Relaxed structures: amorphous SiO2/HfO2 with an oxide layer of 75% Po and 25% Sr

Each slab has the added oxide between SiO2 below and HfO2 above. Learned potentials melted, quenched and relaxed it. DFT then relaxed only its middle, for up to 12 steps.

A slab (Hf24O110Po6Si24Sr2), relaxed in r2SCAN:
166
Lattice="10.5 0 0 0 10.5 0 0 0 29" pbc="T T F"
O 7.008 1.477 5.049
O 7.602 4.289 5.082
O 7.91 9.407 5.134
O 3.692 1.853 5.249
O 3.615 4.779 5.35
O 8.846 6.849 5.308
O 2.352 7.379 5.425
O 5.194 10.15 5.453
O 0.074 8.82 5.658
Si 6.789 10.482 5.694
Si 7.038 2.917 5.819
O 2.514 9.981 5.751
Si 9.007 8.393 5.86
Si 3.836 0.393 6.003
Si 3.943 3.288 6.004
Si 7.943 5.652 5.955
Si 1.629 8.667 6.146
Si 2.973 6.073 6.172
O 6.534 6.389 6.267
O 5.534 3.272 6.36
O 1.665 5.462 6.923
O 8.116 2.613 6.985
O 2.869 3.189 7.233
O 4.109 6.675 7.178
O 8.678 5.124 7.319
O 6.96 10.434 7.314
O 0.127 3.354 7.537
O 8.649 8.45 7.459
O 3.984 0.674 7.609
Si 5.672 6.67 7.598
Si 1.584 4.051 7.702
Si 9.042 3.619 7.833
O 1.655 8.47 7.772
Si 7.398 9.168 8.235
O 6.181 8.06 8.294
O 5.913 5.393 8.566
Si 3.815 0.602 9.201
O 1.856 4.301 9.281
O 8.791 3.251 9.374
Si 1.756 8.754 9.352
O 2.893 9.875 9.605
O 7.568 9.643 9.747
O 3.129 1.965 9.784
O 5.229 0.461 9.992
O 0.355 9.321 9.955
O 2.204 7.405 10.124
Si 2.961 3.537 10.153
O 4.444 4.108 10.19
Si 5.729 5.109 10.193
Si 6.406 10.115 10.79
O 6.931 4.358 10.936
O 5.299 6.395 11.076
O 0.21 2.454 11.245
Po 8.945 3.729 11.317
O 5.682 8.889 11.52
Si 10.381 8.991 11.491
O 10.133 7.378 11.631
O 2.444 3.666 11.7
O 7.012 0.648 11.833
O 9.272 10.029 11.957
Po 1.744 6.981 12.114
Si 1.381 2.547 12.331
Si 5.215 7.522 12.258
O 1.306 8.999 12.411
O 2.447 1.274 12.511
Po 4.412 1.905 12.461
O 8.38 2.362 12.62
O 3.677 7.7 12.79
Si 8.461 0.634 12.894
O 6.154 7.186 13.536
O 0.828 3.002 13.794
O 4.001 3.331 13.805
O 4.742 0.54 13.852
O 9.757 0.895 13.972
O 7.561 10.292 14.062
O 1.245 6.933 14.364
Sr 2.61 9.638 14.495
O 6.5 3.248 14.636
O 8.943 6.804 14.779
Si 0.284 1.768 14.863
Si 4.993 3.499 15.11
Si 10.439 7.186 15.313
Po 7.085 7.839 15.33
Po 6.247 0.733 15.382
O 1.535 0.97 15.41
O 4.408 4.872 15.737
Sr 8.293 4.385 15.783
O 5.236 9.49 15.926
O 0.011 8.65 15.991
O 4.717 2.252 16.15
O 10.049 2.582 16.084
Po 2.12 4.878 16.076
O 6.522 6.177 16.253
O 0.208 5.913 16.376
O 2.867 6.224 17.303
O 7.046 8.514 17.566
O 6.453 3.882 17.732
Hf 5.098 5.612 17.723
O 9.076 0.551 17.838
O 6.443 0.711 17.793
O 1.258 4.025 17.757
Hf 10.188 9.234 17.933
O 3.924 0.569 18.048
O 3.888 3.911 18.025
O 9.165 7.354 18.001
O 9.218 4.105 18.114
Hf 5.251 9.434 18.144
Hf 10.363 2.167 18.152
O 4.558 7.569 18.206
O 1.019 0.23 18.314
Hf 5.148 2.301 18.28
Hf 10.418 5.85 18.506
O 1.089 7.939 18.624
O 6.617 5.912 19.205
Hf 7.763 0.569 19.44
Hf 7.683 4.097 19.437
Hf 2.82 7.338 19.404
Hf 7.686 7.653 19.381
Hf 2.57 0.622 19.493
Hf 2.541 4.019 19.513
O 1.35 2.346 19.582
O 6.599 2.317 19.752
O 1.408 5.699 19.809
O 9.109 9.297 19.824
O 6.465 9.397 19.793
O 9.136 2.209 19.855
O 3.951 5.66 19.901
O 3.551 9.265 19.868
O 3.864 2.27 19.962
O 9.044 5.792 20.003
O 2.695 0.523 21.589
O 7.944 0.506 21.588
O 2.695 4.017 21.582
O 7.945 4.007 21.583
O 2.695 7.525 21.585
O 7.945 7.509 21.586
O 5.224 0.514 21.781
O 10.474 0.516 21.784
O 5.224 4.014 21.778
O 10.474 4.014 21.784
O 5.224 7.517 21.78
O 10.472 7.519 21.785
Hf 4.109 2.264 22.067
Hf 9.36 2.263 22.07
Hf 4.112 5.766 22.064
Hf 9.362 5.763 22.069
Hf 4.107 9.266 22.071
Hf 9.358 9.266 22.073
Hf 1.445 0.519 23.175
Hf 6.693 0.509 23.172
Hf 1.449 4.016 23.17
Hf 6.697 4.009 23.168
Hf 1.447 7.519 23.172
Hf 6.695 7.509 23.171
O 2.742 2.272 23.544
O 7.989 2.257 23.541
O 2.745 5.769 23.536
O 7.994 5.753 23.541
O 2.74 9.27 23.546
O 7.989 9.254 23.547
O 0.299 2.268 23.6
O 5.548 2.262 23.595
O 0.304 5.768 23.595
O 5.551 5.762 23.592
O 0.297 9.271 23.601
O 5.547 9.262 23.599

A slab (Hf24O110Po6Si24Sr2), relaxed in r2SCAN:
166
Lattice="10.5 0 0 0 10.5 0 0 0 30" pbc="T T F"
O 0.666 5.363 5.434
O 9.705 2.914 5.516
O 2.442 7.147 5.803
O 10.183 0.298 5.943
O 4.953 0.424 5.874
O 7.594 1.298 5.954
O 0.193 8.203 6.04
O 2.316 9.972 6.04
Si 10.303 4.247 6.249
Si 9.18 1.547 6.292
O 4.221 5.457 6.282
Si 0.956 6.766 6.257
O 5.508 2.968 6.41
O 6.653 5.391 6.547
O 4.506 8.368 6.502
Si 0.749 9.684 6.506
Si 6.073 1.426 6.556
Si 3.874 9.891 6.577
O 9.153 5.271 6.708
Si 3.725 6.947 6.739
Si 5.353 4.503 6.927
O 7.184 9.345 6.912
O 0.578 3.699 7.571
Si 7.882 5.614 7.553
O 9.308 1.839 7.891
O 0.909 6.389 7.856
O 6.154 0.969 8.122
O 0.769 9.697 8.139
O 3.804 10.355 8.141
O 7.91 7.113 8.203
O 3.369 6.848 8.336
Si 7.328 8.628 8.254
O 5.13 4.514 8.548
Si 10.492 2.656 8.666
O 7.689 4.542 8.774
O 1.204 1.643 9.044
Si 2.011 6.292 9.042
Si 4.909 0.551 9.091
O 5.969 8.306 9.197
Si 1.15 0.061 9.442
O 8.256 9.433 9.415
Si 6.301 4.658 9.616
O 4.344 1.91 9.846
O 2.265 4.848 9.768
O 9.849 3.293 9.973
O 1.438 7.163 10.343
O 2.439 10.067 10.287
O 5.861 5.994 10.381
O 5.124 10.239 10.481
O 10.474 10.356 10.55
Si 5.606 7.569 10.566
O 6.247 3.461 10.724
Si 9.071 9.602 10.736
O 4.087 8.029 11.052
Si 3.748 9.631 11.113
Si 4.873 2.623 11.188
O 9.218 5.489 11.248
Si 2.399 4.495 11.348
Si 9.889 3.986 11.398
O 9.317 8.187 11.516
O 3.611 3.522 11.668
O 8.344 0.027 11.926
O 0.951 3.971 11.901
Si 1.646 7.102 11.959
O 6.443 7.772 12.005
O 2.698 5.864 12.236
Si 9.37 6.76 12.233
O 5.544 2.024 12.54
O 8.98 3.236 12.489
O 3.641 10.347 12.57
O 1.903 8.496 12.656
O 6.41 5.087 12.769
O 0.343 6.587 12.857
Hf 7.086 3.255 13.073
Si 6.661 6.613 13.149
O 8.295 6.785 13.48
Hf 2.05 10.124 13.82
Po 8.564 10.094 13.868
O 7.688 1.368 14.271
O 2.37 1.511 14.315
O 0.01 10.283 14.36
O 5.8 6.959 14.475
Po 5.219 9.975 14.59
O 7.426 3.976 14.929
O 3.965 4.039 14.979
Po 3.709 6.009 15.03
O 3.349 9.283 15.094
Po 0.127 4.217 15.416
O 5.068 1.215 15.586
Hf 3.296 2.252 15.841
O 9.62 2.479 15.996
O 1.81 5.787 16.097
O 6.163 9.152 16.128
Po 7.544 2.392 16.32
O 1.6 3.321 16.417
Sr 6.949 6.599 16.636
O 9.538 5.245 16.776
O 8.017 0.39 16.882
O 4.386 6.008 16.923
O 2.502 0.78 17.046
Sr 10.486 0.318 17.204
Hf 2.619 4.925 17.827
O 3.901 3.362 17.984
O 7.879 8.385 18.114
Hf 6.605 9.942 18.091
O 8.226 3.182 18.285
O 4.685 8.744 18.302
O 1.417 9.164 18.423
Hf 3.169 10.244 18.544
O 5.022 0.816 18.65
O 0.945 4.135 18.698
Hf 9.425 4.824 18.776
O 7.718 5.886 19.146
O 2.567 6.448 19.178
O 10.204 1.395 19.374
O 10.169 6.597 19.396
O 7.526 0.372 19.582
Hf 4.511 2.475 19.769
Po 4.603 7.376 19.85
O 2.706 1.184 19.86
Hf 8.316 7.654 19.892
Hf 1.133 7.864 19.864
Hf 8.248 2.075 19.996
Hf 1.153 2.571 20.01
O 6.358 3.113 20.361
O 6.385 8.475 20.394
O 3.1 8.744 20.427
O 2.97 3.656 20.486
O 9.771 3.657 20.508
O 9.915 8.843 20.487
O 1.16 2.331 22.102
O 4.662 2.328 22.097
O 8.161 2.332 22.097
O 1.168 7.582 22.084
O 4.662 7.58 22.095
O 8.162 7.582 22.088
O 1.168 4.856 22.286
O 4.665 4.856 22.287
O 8.165 4.859 22.285
O 1.166 10.111 22.281
O 4.667 10.107 22.294
O 8.164 10.11 22.288
Hf 2.916 3.741 22.581
Hf 6.415 3.742 22.576
Hf 9.914 3.744 22.581
Hf 2.914 8.993 22.573
Hf 6.416 8.994 22.578
Hf 9.915 8.997 22.567
Hf 1.164 1.076 23.682
Hf 4.666 1.079 23.683
Hf 8.165 1.081 23.681
Hf 1.168 6.333 23.67
Hf 4.666 6.327 23.677
Hf 8.166 6.332 23.673
O 2.91 7.625 24.048
O 9.916 7.627 24.038
O 2.915 2.373 24.057
O 6.413 2.373 24.052
O 9.908 2.377 24.059
O 2.917 5.183 24.102
O 6.416 5.181 24.101
O 9.917 5.187 24.1
O 6.418 7.622 24.05
O 2.911 10.43 24.101
O 6.418 10.431 24.109
O 9.917 10.433 24.098

A slab (Hf24O110Po6Si24Sr2), relaxed in r2SCAN:
166
Lattice="10.5 0 0 0 10.5 0 0 0 30" pbc="T T F"
O 8.241 4.316 5.417
O 5.349 4.508 5.549
O 0.232 5.026 5.536
O 10.277 2.437 5.938
O 2.716 5.594 5.95
O 0.695 7.567 6.006
Si 9.689 3.949 6.122
Si 6.854 4.629 6.231
O 0.072 10.287 6.185
O 8.18 1.117 6.379
Si 1.188 6.043 6.354
O 2.595 9.152 6.365
Si 3.985 4.705 6.475
O 5.634 1.477 6.598
Si 9.772 1.103 6.737
O 3.477 3.138 6.713
O 6.851 6.189 6.741
Si 0.996 9.025 6.673
O 5.046 8.304 7.178
Si 7.044 1.832 7.293
Si 4.295 1.884 7.411
O 6.988 3.467 7.383
Si 3.743 9.258 7.515
O 3.729 0.395 7.728
O 9.613 4.097 7.75
O 4.532 5.652 7.725
Si 5.669 6.847 7.681
O 0.929 5.877 7.965
O 0.747 9.041 8.284
O 9.845 1.242 8.388
O 7.288 1.22 8.79
O 4.702 2.615 8.795
Si 10.188 5.199 8.788
O 3.22 8.6 8.908
O 8.946 6.193 9.072
O 6.398 7.083 9.106
Si 8.767 1.274 9.611
Si 1.722 8.797 9.57
O 0.345 4.451 10.042
Si 7.594 6.391 10.002
O 1.069 7.483 10.211
Si 4.07 2.554 10.294
O 2.496 2.967 10.259
O 8.735 2.651 10.455
O 6.991 4.976 10.519
O 9.312 0.086 10.584
Po 5.697 10.203 10.605
O 1.993 9.811 10.829
Si 1.654 4.161 10.937
O 4.175 1.102 11.021
O 4.735 3.696 11.174
O 2.454 5.561 11.197
O 7.852 7.376 11.229
O 6.948 0.846 11.426
Si 1.445 6.778 11.612
Si 6.054 4.438 11.74
Si 8.397 2.804 12.044
O 5.847 8.862 12.1
Si 9.345 0.017 12.241
O 0.122 6.146 12.244
O 1.169 3.712 12.439
O 6.869 3.215 12.466
Si 1.797 9.527 12.462
O 9.118 4.113 12.613
O 1.955 7.922 12.61
Si 7.31 8.169 12.576
O 5.54 5.605 12.673
O 8.442 9.315 12.741
O 9.015 1.516 12.82
O 0.367 10.208 12.759
Si 10.498 4.766 13.085
O 2.86 10.078 13.583
Sr 2.955 2.347 13.899
O 7.133 7.338 13.902
O 4.19 7.828 14.259
O 3.725 4.808 14.608
O 0.093 5.008 14.619
Po 5.303 6.183 14.661
Si 3.765 9.291 14.851
Po 6.401 1.331 15.003
O 5.037 10.311 14.97
O 7.976 0.183 15.115
O 1.441 2.772 15.573
Po 10.069 3.249 15.983
O 4.232 2.482 16.052
O 3.011 9.106 16.232
Po 3.271 4.114 16.697
Po 9.557 7.179 16.776
O 8.162 8.577 16.85
O 6.923 1.684 16.883
O 4.999 5.306 16.97
O 0.43 8.566 17.003
O 9.922 1.52 17.133
O 10.464 4.814 17.17
Hf 8.293 0.034 17.264
Hf 2.13 8.748 18.084
O 1.591 0.124 18.684
Sr 5.357 1.691 18.727
O 1.563 6.61 18.705
O 9.334 6.668 18.733
O 6.829 10.091 18.661
O 3.953 3.719 18.77
O 1.426 3.329 18.876
O 4.024 7.248 18.886
O 4.027 10.017 18.871
O 9.349 0.007 18.97
Hf 5.278 5.391 19.044
O 9.422 3.322 19.104
Hf 0.213 1.588 19.216
Hf 0.217 5.032 19.252
O 6.62 6.897 19.264
O 6.672 4.124 19.507
Hf 5.485 8.669 19.475
O 1.885 8.662 20.216
O 7.003 1.595 20.485
Hf 2.77 3.34 20.489
Hf 2.716 6.843 20.486
Hf 8.284 7.151 20.523
Hf 8.092 10.413 20.542
Hf 2.835 10.489 20.497
Hf 8.099 3.255 20.553
O 1.611 1.646 20.753
O 1.607 5.091 20.788
O 4.112 1.714 20.891
O 4.245 5.29 20.857
O 9.259 5.258 20.906
O 6.933 8.754 20.895
O 9.502 1.592 20.994
O 9.45 8.658 20.981
O 4.253 8.708 21.064
O 3.031 3.441 22.629
O 8.28 3.434 22.63
O 3.03 6.936 22.629
O 8.279 6.938 22.629
O 3.029 10.435 22.628
O 8.279 10.437 22.63
O 0.31 3.436 22.825
O 5.559 3.436 22.827
O 0.308 6.932 22.826
O 5.558 6.938 22.824
O 0.306 10.434 22.826
O 5.559 10.437 22.826
Hf 4.447 1.685 23.11
Hf 9.695 1.686 23.112
Hf 4.445 5.187 23.112
Hf 9.695 5.183 23.113
Hf 4.445 8.687 23.111
Hf 9.694 8.683 23.111
Hf 1.783 3.435 24.215
Hf 7.032 3.436 24.216
Hf 1.782 6.933 24.216
Hf 7.031 6.936 24.215
Hf 1.781 10.434 24.213
Hf 7.033 10.436 24.217
O 0.637 1.686 24.639
O 3.079 1.687 24.581
O 5.887 1.685 24.641
O 8.329 1.689 24.587
O 0.635 5.184 24.642
O 3.078 5.189 24.588
O 5.885 5.187 24.639
O 8.326 5.187 24.584
O 0.638 8.684 24.636
O 3.079 8.685 24.586
O 5.888 8.688 24.638
O 8.33 8.686 24.588

A slab (Hf24O110Po6Si24Sr2), relaxed in r2SCAN:
166
Lattice="10.5 0 0 0 10.5 0 0 0 30" pbc="T T F"
O 6.974 1.133 5.491
O 1.548 0.157 5.715
O 4.211 0.313 5.671
O 9.504 0.503 5.681
O 8.792 3.213 5.681
Si 8.408 1.641 6.079
O 10.424 8.464 6.208
Si 5.689 0.572 6.341
O 9.564 5.928 6.329
Si 2.854 0.858 6.387
Si 0.152 10.073 6.374
O 3.076 2.492 6.462
Si 8.686 4.574 6.626
O 7.142 5.053 6.607
O 6.045 9.573 6.836
Si 9.586 7.378 7.106
O 4.683 4.481 7.224
O 8.088 7.968 7.205
O 5.433 1.809 7.378
Si 4.251 2.934 7.524
O 8.391 1.663 7.714
Si 5.97 5.375 7.671
Si 6.633 8.383 7.748
O 5.741 6.997 7.75
O 2.651 0.529 7.997
O 0.215 10.229 8.01
O 0.504 2.255 8.052
O 9.149 4.119 8.12
Si 9.465 2.589 8.516
Si 1.196 0.878 8.631
O 10.138 7.206 8.639
O 3.826 2.789 9.063
O 6.43 4.784 9.107
O 6.766 9.087 9.191
O 1.97 8.485 9.795
Si 0.452 7.889 9.85
O 9.071 2.433 10.026
O 4.419 9.616 10.026
O 0.856 0.699 10.283
O 9.88 9.033 10.309
O 6.58 0.907 10.365
Si 6.026 9.808 10.45
Si 3.417 3.115 10.607
Si 7.13 4.809 10.576
O 8.573 5.539 10.684
Si 3.343 8.623 10.733
Si 7.834 1.781 10.868
O 1.849 3.542 10.88
O 0.538 6.635 10.884
O 3.893 7.075 10.854
O 4.242 4.406 11.129
Si 10.162 10.372 11.158
O 7.165 3.289 11.296
O 3.74 1.818 11.531
O 6.226 5.842 11.451
O 8.848 0.711 11.623
Si 4.594 5.888 11.675
Si 9.792 5.964 11.659
O 6.315 9.176 11.848
O 3.026 9.214 12.208
O 10.296 4.589 12.349
Si 1.293 3.941 12.376
O 0.168 9.711 12.579
O 9.384 7.194 12.684
Po 2.657 0.716 12.916
O 2.225 5.164 12.938
O 1.309 2.668 13.349
O 4.6 6.145 13.284
Sr 6.911 7.53 13.368
Si 10.05 8.476 13.498
Po 6.432 3.765 13.951
O 7.663 5.212 14.041
O 7.959 2.288 14.055
O 4.063 0.922 14.255
O 0.819 7.955 14.398
O 8.959 8.991 14.548
Po 2.822 6.194 14.561
O 6.682 0.376 15.424
Sr 0.095 2.899 15.457
O 1.702 0.045 15.562
Si 7.487 1.798 15.58
O 3.88 4.744 15.634
O 6.488 7.712 15.701
O 1.439 5.032 15.757
O 6.532 3.112 15.888
Po 0.592 9.031 16.244
Po 3.995 10.393 16.331
Po 7.344 9.247 16.528
O 8.746 1.713 16.596
Si 2.64 4.322 16.686
O 2.05 7.775 16.805
O 2.168 2.79 16.869
O 4.864 1.494 17.027
O 5.46 9.195 17.532
O 2.878 5.15 18.081
O 2.97 0.016 18.187
O 0.133 0.54 18.444
O 7.224 0.587 18.553
O 0.091 3.074 18.562
O 7.188 3.121 18.648
O 0.049 5.814 18.595
O 7.282 5.957 18.612
O 0.085 8.329 18.602
O 7.48 8.399 18.677
Hf 1.809 1.825 18.796
Hf 8.921 1.808 18.813
Hf 1.796 6.988 18.823
Hf 5.636 7.304 18.791
Hf 5.556 1.878 18.863
O 3.679 7.834 18.903
O 3.68 2.715 18.99
Hf 8.971 6.967 19.171
O 5.19 5.587 19.868
Hf 3.54 9.604 20.04
O 5.247 0.315 20.136
Hf 0.137 4.412 20.13
Hf 3.569 4.374 20.113
Hf 7.109 4.489 20.106
Hf 0.175 9.767 20.118
Hf 7.187 9.81 20.159
O 1.93 0.377 20.36
O 8.944 0.397 20.355
O 1.925 5.613 20.368
O 1.766 3.065 20.541
O 8.906 3.081 20.537
O 1.812 8.333 20.514
O 5.601 8.315 20.522
O 5.497 3.159 20.618
O 8.899 5.586 20.571
O 8.957 8.368 20.65
O 0.156 4.247 22.247
O 3.648 4.247 22.244
O 7.16 4.245 22.247
O 0.155 9.495 22.24
O 3.652 9.495 22.239
O 7.16 9.495 22.241
O 0.153 1.719 22.442
O 3.651 1.718 22.439
O 7.156 1.717 22.436
O 0.152 6.966 22.44
O 3.654 6.967 22.44
O 7.152 6.965 22.436
Hf 1.902 2.834 22.731
Hf 5.403 2.832 22.723
Hf 8.905 2.836 22.729
Hf 1.902 8.081 22.721
Hf 5.404 8.082 22.724
Hf 8.903 8.083 22.722
Hf 0.153 0.243 23.827
Hf 3.652 0.243 23.826
Hf 7.155 0.246 23.826
Hf 0.152 5.496 23.833
Hf 3.652 5.495 23.831
Hf 7.153 5.498 23.83
O 5.404 1.391 24.249
O 1.905 4.199 24.207
O 5.4 4.2 24.195
O 8.908 4.201 24.205
O 1.905 9.446 24.196
O 5.404 9.45 24.195
O 8.906 9.45 24.197
O 1.902 1.389 24.257
O 8.902 1.393 24.256
O 1.901 6.643 24.254
O 5.404 6.643 24.257
O 8.899 6.644 24.254

A slab (Hf24O110Po6Si24Sr2), relaxed in r2SCAN:
166
Lattice="10.5 0 0 0 10.5 0 0 0 30" pbc="T T F"
O 3.003 5.303 5.442
O 2.218 7.992 5.476
O 0.328 6.162 5.675
O 0.389 10.054 5.712
O 3.007 0.001 6.005
O 3.948 2.685 5.996
Si 1.937 6.441 5.98
O 8.006 0.011 6.133
O 5.602 4.932 6.222
O 9.13 8.247 6.201
Si 1.809 9.397 6.238
Si 4.059 4.326 6.288
O 8.254 5.712 6.44
Si 9.46 9.825 6.496
Si 9.542 6.713 6.553
Si 3.913 1.186 6.715
O 5.473 0.71 6.871
Si 6.841 5.403 7.22
Si 6.946 0.243 7.377
O 2.064 6.485 7.606
O 3.537 4.511 7.769
O 1.465 8.93 7.801
O 6.519 6.773 8.043
O 9.767 10.467 7.986
O 10.076 6.903 8.08
O 3.166 1.264 8.16
O 6.835 9.361 8.247
O 7.665 1.368 8.328
O 7.048 4.171 8.275
Si 1.074 7.456 8.441
Si 9.141 1.09 9.002
Si 6.793 7.977 9.102
O 10.055 2.446 9.238
Si 3.757 4.795 9.353
Si 2.999 0.561 9.644
O 4.196 9.949 9.676
Si 6.744 4.071 9.835
O 5.208 4.461 9.939
O 3.502 6.326 9.851
O 1.015 7.415 10.037
O 8.091 7.664 10.041
O 1.628 0.02 10.19
O 2.776 3.952 10.302
O 0.305 4.778 10.306
O 5.696 8.065 10.297
O 6.925 2.627 10.499
O 7.754 5.118 10.517
O 8.76 0.704 10.571
Si 10.459 3.226 10.605
O 3.572 1.593 10.822
Si 0.581 6.201 11.033
Si 4.725 9.169 10.969
Si 8.139 6.52 11.196
Si 8.083 1.949 11.393
O 1.108 2.472 11.449
Si 2.704 2.79 11.422
Si 3.37 6.664 11.439
O 9.213 3.106 11.638
O 9.67 6.548 11.743
O 3.504 8.282 11.666
O 1.895 6.203 11.994
O 5.347 10.114 12.128
O 4.529 5.935 12.289
O 7.153 6.573 12.492
Sr 1.413 10.002 12.544
O 7.54 1.614 12.845
O 3.083 3.058 12.959
O 6.28 4.093 13.085
Si 5.91 5.692 13.127
Si 5.114 0.107 13.695
Si 6.685 2.654 13.823
O 5.347 1.727 13.992
O 3.607 10.175 14.072
O 10.463 6.463 14.282
Po 9.239 4.735 14.448
O 9.965 9.6 14.371
O 2.559 5.092 14.516
O 1.539 1.064 14.598
O 5.657 6.26 14.607
O 6.249 9.855 14.582
Po 2.332 3.092 14.861
O 0.263 3.41 14.904
O 7.705 3.049 15
Po 3.587 6.719 15.16
Po 9.77 0.724 15.445
O 1.813 8.295 15.531
Po 10.484 7.457 16.018
Hf 2.699 10.19 15.98
O 8.778 5.585 16.154
O 4.323 8.689 16.298
Po 6.337 8.917 16.396
O 8.119 0.018 16.65
O 3.978 0.987 16.685
O 0.743 0.184 16.807
O 4.068 5.771 16.809
O 1.027 5.982 16.915
O 6.03 9.985 18.117
Sr 7.731 5.778 18.325
O 5.961 7.414 18.445
O 2.604 9.996 18.42
O 9.552 1.874 18.545
O 2.437 2.006 18.635
O 9.778 7.098 18.633
Hf 7.896 0.556 18.695
Hf 4.279 0.856 18.666
O 6.177 1.871 18.668
Hf 4.325 6.16 18.742
O 2.598 7.391 18.675
O 9.62 9.841 18.721
Hf 0.799 0.515 18.886
Hf 1.056 6.051 18.936
O 5.556 4.678 19.154
O 2.849 4.942 19.45
O 0.496 4.258 19.702
O 7.988 4.228 20.014
Hf 9.506 3.028 20.207
Hf 2.381 3.189 20.183
Hf 6.237 3.162 20.177
Hf 9.546 8.412 20.154
Hf 6.103 8.51 20.162
Hf 2.695 8.699 20.163
O 7.7 9.699 20.183
O 4.444 9.839 20.189
O 0.925 9.657 20.389
O 4.272 2.212 20.505
O 4.368 7.216 20.623
O 7.801 7.225 20.631
O 0.794 1.846 20.661
O 7.856 1.763 20.655
O 0.839 7.131 20.676
O 2.575 3.068 22.309
O 6.072 3.069 22.305
O 9.574 3.07 22.306
O 2.576 8.316 22.292
O 6.079 8.319 22.291
O 9.582 8.316 22.29
O 2.577 0.541 22.496
O 6.076 0.543 22.5
O 9.579 0.543 22.494
O 2.579 5.786 22.492
O 6.077 5.79 22.484
O 9.578 5.789 22.49
Hf 0.827 1.657 22.788
Hf 4.326 1.658 22.792
Hf 7.828 1.658 22.789
Hf 0.829 6.904 22.772
Hf 4.328 6.905 22.771
Hf 7.828 6.907 22.77
Hf 2.578 4.321 23.89
Hf 6.077 4.325 23.885
Hf 9.576 4.322 23.888
Hf 2.577 9.565 23.88
Hf 6.078 9.567 23.881
Hf 9.579 9.565 23.878
O 0.827 8.268 24.248
O 4.331 8.273 24.243
O 7.83 8.274 24.243
O 0.827 0.21 24.309
O 4.324 0.213 24.315
O 7.83 0.214 24.31
O 0.823 3.023 24.262
O 4.329 3.026 24.266
O 7.825 3.028 24.261
O 0.828 5.466 24.306
O 4.329 5.471 24.306
O 7.824 5.472 24.304
